Relaxed structures from a DFT study of the etch step (*O)2Si(OH)2 + HF(g) + HF(g) → (*O)2SiF(OH) + HF(g) + H2O(g) (HF replacing OH, with a second HF as the proton's relay) on α-quartz SiO2(0001) with 9.7 geminal silanols per nm²

They can include metastable forms and reference structures, such as a clean host or a free molecule. Learned potentials proposed many of the starting structures, and made any amorphous part.

A slab (F2H30O84Si35), relaxed in r2SCAN+rVV10 with the first 56 atoms held:
151
Lattice="12.8783 0 0 -6.4392 11.153 0 0 0 25" pbc="T T F"
O 4.898 0.035 6
H 0.004 0.703 6.009
O 0.299 1.628 6
H 8.283 2.296 6.009
O 8.578 3.221 6
H 3.683 3.89 6.009
O 3.978 4.815 6
H -0.916 5.483 6.009
O -0.621 6.408 6
H 7.363 7.076 6.009
O 7.658 8.001 6
H 2.764 8.669 6.009
O 3.058 9.595 6
H -1.836 10.263 6.009
H 6.634 0.006 6.192
H 2.035 1.599 6.192
H 10.314 3.192 6.192
H 5.714 4.786 6.192
H 1.115 6.379 6.192
H -3.484 7.972 6.192
H 4.794 9.565 6.192
O 7.541 0.274 6.441
O 2.942 1.867 6.441
O -1.658 3.46 6.441
O 6.621 5.053 6.441
O 2.022 6.647 6.441
O -2.578 8.24 6.441
O 5.701 9.833 6.441
Si 4.106 0.968 7.098
Si -0.493 2.562 7.098
Si 7.786 4.155 7.098
Si 3.187 5.748 7.098
Si -1.413 7.341 7.098
Si 6.866 8.935 7.098
Si 2.267 10.528 7.098
O 9.677 0.513 7.697
O 5.077 2.107 7.697
O 0.478 3.7 7.697
O 8.757 5.293 7.697
O 4.157 6.887 7.697
O -0.442 8.48 7.697
O -5.042 10.073 7.697
O -0.869 1.538 8.291
O 7.41 3.131 8.291
O 2.81 4.724 8.291
O -1.789 6.317 8.291
O 6.49 7.911 8.291
O 1.891 9.504 8.291
O -2.709 11.097 8.291
Si 10.744 0.739 8.89
Si 6.144 2.333 8.89
Si 1.545 3.926 8.89
Si -3.054 5.519 8.89
Si 5.225 7.113 8.89
Si 0.625 8.706 8.89
Si -3.974 10.299 8.89
O 6.599 0.909 9.493
O 2.024 2.519 9.513
O 10.29 4.095 9.481
O 5.7 5.692 9.477
O 1.104 7.286 9.476
O -3.494 8.886 9.496
O 4.797 10.468 9.46
O 10.07 1.567 10.099
O 5.461 3.165 10.093
O 0.857 4.772 10.09
O 9.162 6.361 10.101
O 4.529 7.939 10.086
O -0.052 9.535 10.101
O -4.661 11.141 10.088
Si 1.745 1.473 10.715
Si 10.022 3.065 10.697
Si 5.419 4.661 10.688
Si 0.831 6.266 10.699
Si -3.762 7.853 10.71
Si 4.486 9.44 10.664
Si -0.109 11.028 10.706
O 3.021 9.68 11.288
O 4.877 0.056 11.39
O 0.294 1.694 11.391
O 8.56 3.26 11.358
O 3.966 4.87 11.357
O -0.604 6.519 11.394
O 7.649 8.054 11.361
O 7.464 0.122 11.832
O -1.716 3.313 11.816
O 6.559 4.895 11.807
O 1.979 6.502 11.812
O -2.633 8.102 11.845
O 5.602 9.653 11.811
O 2.879 1.67 11.855
Si 2.349 10.59 12.442
Si 4.166 0.965 12.523
Si -0.422 2.636 12.497
Si 7.854 4.203 12.467
Si 3.27 5.809 12.475
Si -1.331 7.423 12.523
Si 6.907 8.979 12.458
O 9.859 0.529 12.949
O -4.931 10.109 12.95
O 0.638 3.733 13.015
O 8.927 5.293 12.963
O 4.347 6.897 12.978
O 5.237 2.039 13.059
O -0.303 8.518 13.114
O 1.962 9.704 13.729
O 3.695 0.094 13.814
O -0.887 1.802 13.8
O 7.395 3.377 13.775
O 2.83 4.971 13.781
O -1.808 6.544 13.787
O 6.497 8.156 13.786
Si 10.741 0.886 14.264
Si 6.176 2.461 14.311
Si 1.582 4.078 14.291
Si -3.056 5.647 14.27
Si 5.249 7.247 14.279
Si 0.737 8.836 14.324
Si -4.082 10.469 14.268
O 6.967 1.257 15.041
O 2.337 2.817 14.97
O -2.379 4.397 15.019
O 6.001 5.995 14.979
O 1.479 7.559 14.976
H -3.912 8.202 15.021
O 5.054 10.788 14.969
O -3.589 9.145 15.096
O 1.477 0.279 15.242
H 6.627 0.356 15.238
H 1.897 1.969 15.179
H 10.094 3.52 15.172
H 5.593 5.129 15.182
H 7.913 6.335 15.235
O 8.855 6.591 15.214
H 4.647 9.922 15.171
H 0.523 0.076 15.284
H 8.841 1.559 15.261
O 9.798 1.758 15.269
H 4.297 3.182 15.293
O 5.253 3.371 15.309
O 0.72 4.976 15.34
H 1.037 6.731 15.256
H 3.379 7.927 15.299
O 4.333 8.136 15.296
H -0.236 4.838 15.423
O 0.024 9.822 15.409
H -0.659 9.503 16.022
H -2.747 9.138 16.193
F -1.024 6.762 16.64
H -1.487 7.54 16.899
F -2.065 9.064 16.94

A slab (F2H30O84Si35), relaxed in r2SCAN+rVV10 with the first 56 atoms held:
151
Lattice="12.8783 0 0 -6.4392 11.153 0 0 0 25" pbc="T T F"
O 4.898 0.035 6
H 0.004 0.703 6.009
O 0.299 1.628 6
H 8.283 2.296 6.009
O 8.578 3.221 6
H 3.683 3.89 6.009
O 3.978 4.815 6
H -0.916 5.483 6.009
O -0.621 6.408 6
H 7.363 7.076 6.009
O 7.658 8.001 6
H 2.764 8.669 6.009
O 3.058 9.595 6
H -1.836 10.263 6.009
H 6.634 0.006 6.192
H 2.035 1.599 6.192
H 10.314 3.192 6.192
H 5.714 4.786 6.192
H 1.115 6.379 6.192
H -3.484 7.972 6.192
H 4.794 9.565 6.192
O 7.541 0.274 6.441
O 2.942 1.867 6.441
O -1.658 3.46 6.441
O 6.621 5.053 6.441
O 2.022 6.647 6.441
O -2.578 8.24 6.441
O 5.701 9.833 6.441
Si 4.106 0.968 7.098
Si -0.493 2.562 7.098
Si 7.786 4.155 7.098
Si 3.187 5.748 7.098
Si -1.413 7.341 7.098
Si 6.866 8.935 7.098
Si 2.267 10.528 7.098
O 9.677 0.513 7.697
O 5.077 2.107 7.697
O 0.478 3.7 7.697
O 8.757 5.293 7.697
O 4.157 6.887 7.697
O -0.442 8.48 7.697
O -5.042 10.073 7.697
O -0.869 1.538 8.291
O 7.41 3.131 8.291
O 2.81 4.724 8.291
O -1.789 6.317 8.291
O 6.49 7.911 8.291
O 1.891 9.504 8.291
O -2.709 11.097 8.291
Si 10.744 0.739 8.89
Si 6.144 2.333 8.89
Si 1.545 3.926 8.89
Si -3.054 5.519 8.89
Si 5.225 7.113 8.89
Si 0.625 8.706 8.89
Si -3.974 10.299 8.89
O 6.592 0.912 9.499
O 2.03 2.512 9.49
O 10.312 4.095 9.463
O 5.697 5.694 9.488
O 1.103 7.29 9.488
O -3.502 8.878 9.485
O 4.78 10.471 9.478
O 10.056 1.567 10.09
O 5.465 3.168 10.095
O 0.863 4.764 10.09
O 9.15 6.347 10.098
O 4.541 7.943 10.093
O -0.059 9.547 10.097
O -4.64 11.142 10.099
Si 1.767 1.484 10.709
Si 10.017 3.068 10.673
Si 5.415 4.661 10.699
Si 0.826 6.255 10.699
Si -3.771 7.843 10.696
Si 4.5 9.439 10.688
Si -0.099 11.037 10.721
O 8.552 3.297 11.306
O 0.314 1.708 11.38
O 3.958 4.864 11.364
O -0.632 6.469 11.359
O 7.643 8.037 11.351
O 3.05 9.646 11.363
O 4.916 0.095 11.461
O 7.506 0.129 11.815
O 2.91 1.721 11.831
O -1.74 3.29 11.811
O 6.546 4.894 11.831
O 1.963 6.488 11.825
O -2.637 8.081 11.824
O 5.643 9.673 11.809
Si 7.864 4.207 12.45
Si -0.421 2.647 12.473
Si 3.251 5.784 12.491
Si -1.335 7.395 12.484
Si 6.934 8.973 12.46
Si 2.357 10.589 12.478
Si 4.178 1.04 12.557
O 9.881 0.517 12.983
O 0.589 3.804 12.957
O 8.93 5.304 12.959
O 4.328 6.864 13.015
O -0.261 8.481 12.998
O -4.864 10.065 12.96
O 5.228 2.123 13.119
O 7.472 3.331 13.742
O 3.659 0.206 13.849
O -0.848 1.803 13.786
O 2.788 4.932 13.783
O -1.781 6.541 13.781
O 6.494 8.149 13.776
O 1.909 9.754 13.786
Si 10.8 0.876 14.268
Si 6.25 2.459 14.339
Si 1.485 4.114 14.275
Si -3.036 5.638 14.257
Si 5.256 7.239 14.289
Si 0.665 8.846 14.279
Si -3.94 10.321 14.259
O -3.105 9.084 14.874
O 5.135 10.767 14.943
O 6.989 1.177 14.996
O 2.026 2.772 14.983
O -2.3 4.384 14.965
O 6.021 6.014 15.012
O 1.418 7.606 14.992
H -3.521 8.233 15.135
H 4.715 9.905 15.15
H 6.561 0.322 15.202
H 10.173 3.52 15.172
H 5.652 5.135 15.241
H 0.996 6.744 15.194
H -5.95 10.872 15.197
H 8.925 1.519 15.309
O 9.877 1.728 15.311
H -0.362 4.862 15.279
O 0.595 5.049 15.284
H 7.972 6.356 15.275
O 8.93 6.535 15.278
H 3.389 7.973 15.287
O 4.345 8.16 15.291
H -1.209 9.542 15.273
O -0.256 9.741 15.292
O 5.506 3.412 15.429
O -4.986 10.896 15.405
H 1.706 2.509 15.853
H 4.948 2.96 16.088
H 1.717 0.54 16.489
F 1.902 1.217 17.226
H 3.395 1.554 17.236
F 4.325 1.759 17.165

A slab (F2H30O84Si35), relaxed in r2SCAN+rVV10 with the first 56 atoms held:
151
Lattice="12.8783 0 0 -6.4392 11.153 0 0 0 25" pbc="T T F"
O 4.898 0.035 6
H 0.004 0.703 6.009
O 0.299 1.628 6
H 8.283 2.296 6.009
O 8.578 3.221 6
H 3.683 3.89 6.009
O 3.978 4.815 6
H -0.916 5.483 6.009
O -0.621 6.408 6
H 7.363 7.076 6.009
O 7.658 8.001 6
H 2.764 8.669 6.009
O 3.058 9.595 6
H -1.836 10.263 6.009
H 6.634 0.006 6.192
H 2.035 1.599 6.192
H 10.314 3.192 6.192
H 5.714 4.786 6.192
H 1.115 6.379 6.192
H -3.484 7.972 6.192
H 4.794 9.565 6.192
O 7.541 0.274 6.441
O 2.942 1.867 6.441
O -1.658 3.46 6.441
O 6.621 5.053 6.441
O 2.022 6.647 6.441
O -2.578 8.24 6.441
O 5.701 9.833 6.441
Si 4.106 0.968 7.098
Si -0.493 2.562 7.098
Si 7.786 4.155 7.098
Si 3.187 5.748 7.098
Si -1.413 7.341 7.098
Si 6.866 8.935 7.098
Si 2.267 10.528 7.098
O 9.677 0.513 7.697
O 5.077 2.107 7.697
O 0.478 3.7 7.697
O 8.757 5.293 7.697
O 4.157 6.887 7.697
O -0.442 8.48 7.697
O -5.042 10.073 7.697
O -0.869 1.538 8.291
O 7.41 3.131 8.291
O 2.81 4.724 8.291
O -1.789 6.317 8.291
O 6.49 7.911 8.291
O 1.891 9.504 8.291
O -2.709 11.097 8.291
Si 10.744 0.739 8.89
Si 6.144 2.333 8.89
Si 1.545 3.926 8.89
Si -3.054 5.519 8.89
Si 5.225 7.113 8.89
Si 0.625 8.706 8.89
Si -3.974 10.299 8.89
O 6.598 0.91 9.493
O 2.021 2.508 9.483
O 10.306 4.101 9.485
O 5.702 5.695 9.485
O 1.097 7.283 9.473
O -3.502 8.88 9.489
O 4.774 10.468 9.475
O 10.077 1.574 10.099
O 5.466 3.168 10.095
O 0.867 4.762 10.098
O 9.147 6.35 10.095
O 4.536 7.942 10.091
O -0.051 9.54 10.1
O -4.647 11.139 10.095
Si 1.764 1.48 10.703
Si 10.042 3.07 10.701
Si 5.429 4.662 10.697
Si 0.829 6.261 10.694
Si -3.774 7.843 10.698
Si 4.494 9.438 10.687
Si -0.098 11.033 10.712
O 4.9 0.074 11.419
O 0.319 1.694 11.391
O 8.586 3.275 11.368
O 3.976 4.872 11.371
O -0.616 6.482 11.379
O 7.639 8.034 11.352
O 3.044 9.651 11.362
O 7.495 0.13 11.816
O 2.916 1.725 11.81
O -1.693 3.305 11.821
O 6.571 4.891 11.817
O 1.979 6.509 11.803
O -2.64 8.077 11.826
O 5.637 9.671 11.806
Si 4.177 1.018 12.52
Si -0.395 2.63 12.499
Si 7.871 4.208 12.478
Si 3.272 5.824 12.472
Si -1.333 7.409 12.496
Si 6.934 8.98 12.455
Si 2.349 10.593 12.479
O -4.866 10.076 12.939
O 9.872 0.524 12.98
O 0.666 3.726 13.022
O 8.937 5.308 12.982
O 4.35 6.909 12.979
O -0.28 8.511 13.017
O 5.247 2.09 13.062
O 3.658 0.196 13.811
O -0.851 1.789 13.802
O 7.432 3.372 13.786
O 2.811 5.005 13.785
O -1.773 6.548 13.792
O 6.503 8.174 13.788
O 1.905 9.763 13.789
Si -3.945 10.329 14.245
Si 10.781 0.877 14.275
Si 6.192 2.48 14.323
Si 1.561 4.13 14.312
Si -3.022 5.642 14.274
Si 5.257 7.262 14.277
Si 0.653 8.871 14.297
O -3.133 9.087 14.871
O 6.963 1.25 15.035
O -2.276 4.386 14.97
O 6.004 6.022 14.993
O 1.41 7.615 14.986
O 5.103 10.767 14.959
O 2.304 2.905 15.073
H -3.55 8.242 15.142
H 10.192 3.525 15.183
H 5.611 5.142 15.178
H 0.982 6.767 15.213
H 4.684 9.902 15.158
H -5.964 10.885 15.173
H 6.522 0.428 15.322
H 8.902 1.555 15.301
O 9.859 1.745 15.304
O 5.301 3.434 15.308
H -0.338 4.821 15.271
O 0.617 5.01 15.314
H 7.982 6.346 15.289
O 8.939 6.524 15.303
H 3.377 7.973 15.273
O 4.332 8.165 15.28
O -0.232 9.766 15.332
H 4.359 3.204 15.373
H -1.189 9.603 15.355
O -4.999 10.944 15.365
H 1.944 2.497 15.874
H 1.727 0.568 16.475
F 4.448 0.751 16.633
H 3.608 0.977 17
F 2.005 1.229 17.187

A slab (F2H30O84Si35), relaxed in r2SCAN+rVV10 with the first 56 atoms held:
151
Lattice="12.8783 0 0 -6.4392 11.153 0 0 0 25" pbc="T T F"
O 4.898 0.035 6
H 0.004 0.703 6.009
O 0.299 1.628 6
H 8.283 2.296 6.009
O 8.578 3.221 6
H 3.683 3.89 6.009
O 3.978 4.815 6
H -0.916 5.483 6.009
O -0.621 6.408 6
H 7.363 7.076 6.009
O 7.658 8.001 6
H 2.764 8.669 6.009
O 3.058 9.595 6
H -1.836 10.263 6.009
H 6.634 0.006 6.192
H 2.035 1.599 6.192
H 10.314 3.192 6.192
H 5.714 4.786 6.192
H 1.115 6.379 6.192
H -3.484 7.972 6.192
H 4.794 9.565 6.192
O 7.541 0.274 6.441
O 2.942 1.867 6.441
O -1.658 3.46 6.441
O 6.621 5.053 6.441
O 2.022 6.647 6.441
O -2.578 8.24 6.441
O 5.701 9.833 6.441
Si 4.106 0.968 7.098
Si -0.493 2.562 7.098
Si 7.786 4.155 7.098
Si 3.187 5.748 7.098
Si -1.413 7.341 7.098
Si 6.866 8.935 7.098
Si 2.267 10.528 7.098
O 9.677 0.513 7.697
O 5.077 2.107 7.697
O 0.478 3.7 7.697
O 8.757 5.293 7.697
O 4.157 6.887 7.697
O -0.442 8.48 7.697
O -5.042 10.073 7.697
O -0.869 1.538 8.291
O 7.41 3.131 8.291
O 2.81 4.724 8.291
O -1.789 6.317 8.291
O 6.49 7.911 8.291
O 1.891 9.504 8.291
O -2.709 11.097 8.291
Si 10.744 0.739 8.89
Si 6.144 2.333 8.89
Si 1.545 3.926 8.89
Si -3.054 5.519 8.89
Si 5.225 7.113 8.89
Si 0.625 8.706 8.89
Si -3.974 10.299 8.89
O 6.606 0.913 9.492
O 2.03 2.512 9.489
O 10.311 4.096 9.467
O 5.695 5.692 9.486
O 1.101 7.291 9.495
O -3.503 8.878 9.486
O 4.777 10.471 9.482
O 10.052 1.568 10.087
O 5.465 3.167 10.096
O 0.86 4.764 10.089
O 9.15 6.349 10.098
O 4.539 7.942 10.092
O -0.056 9.549 10.096
O -4.642 11.141 10.099
Si 1.765 1.483 10.707
Si 10.01 3.067 10.673
Si 5.414 4.661 10.698
Si 0.824 6.254 10.705
Si -3.773 7.844 10.697
Si 4.493 9.437 10.689
Si -0.091 11.041 10.714
O 8.545 3.298 11.306
O 4.918 0.111 11.434
O 0.307 1.703 11.372
O 3.957 4.862 11.365
O -0.632 6.473 11.371
O 7.641 8.039 11.353
O 3.042 9.641 11.362
O 7.508 0.132 11.815
O 2.904 1.72 11.831
O -1.751 3.282 11.817
O 6.545 4.901 11.829
O 1.961 6.478 11.833
O -2.64 8.085 11.826
O 5.633 9.665 11.813
Si 7.863 4.216 12.449
Si 4.186 1.044 12.541
Si -0.427 2.64 12.466
Si 3.252 5.777 12.497
Si -1.339 7.402 12.491
Si 6.927 8.969 12.462
Si 2.355 10.585 12.482
O 9.891 0.504 12.983
O 0.587 3.79 12.954
O 8.933 5.311 12.953
O 4.325 6.863 13.016
O -0.273 8.495 13.008
O -4.883 10.071 12.961
O 5.233 2.126 13.108
O 7.468 3.347 13.746
O 3.679 0.184 13.818
O -0.836 1.793 13.787
O 2.801 4.924 13.793
O -1.792 6.558 13.792
O 6.494 8.143 13.78
O 1.905 9.753 13.789
Si 10.803 0.871 14.27
Si 6.252 2.458 14.332
Si 1.506 4.08 14.263
Si -3.045 5.647 14.26
Si 5.251 7.237 14.291
Si 0.661 8.846 14.289
Si -3.961 10.363 14.253
O 7.011 1.178 14.967
O 2.107 2.754 14.954
O -2.309 4.391 14.964
O 6.011 6.009 15.015
O 1.415 7.596 14.984
O -3.204 9.126 14.954
O 5.14 10.769 14.959
H 1.581 1.96 15.107
H 6.569 0.349 15.234
H 10.16 3.53 15.171
H 5.636 5.132 15.246
H 1.002 6.729 15.178
H -3.61 8.257 15.159
H 4.722 9.905 15.162
H -5.943 10.954 15.214
H 8.923 1.52 15.296
O 9.877 1.728 15.303
H -0.33 4.826 15.293
O 0.623 5.019 15.273
H 7.951 6.341 15.271
O 8.907 6.537 15.273
H 3.388 7.975 15.291
O 4.344 8.162 15.291
H -1.194 9.557 15.333
O -0.241 9.74 15.318
O -4.978 11.127 15.327
O 5.497 3.399 15.427
H 4.913 2.917 16.037
H 1.919 0.242 16.733
F 4.545 1.318 16.832
H 3.702 1.035 17.186
F 2.337 0.489 17.579
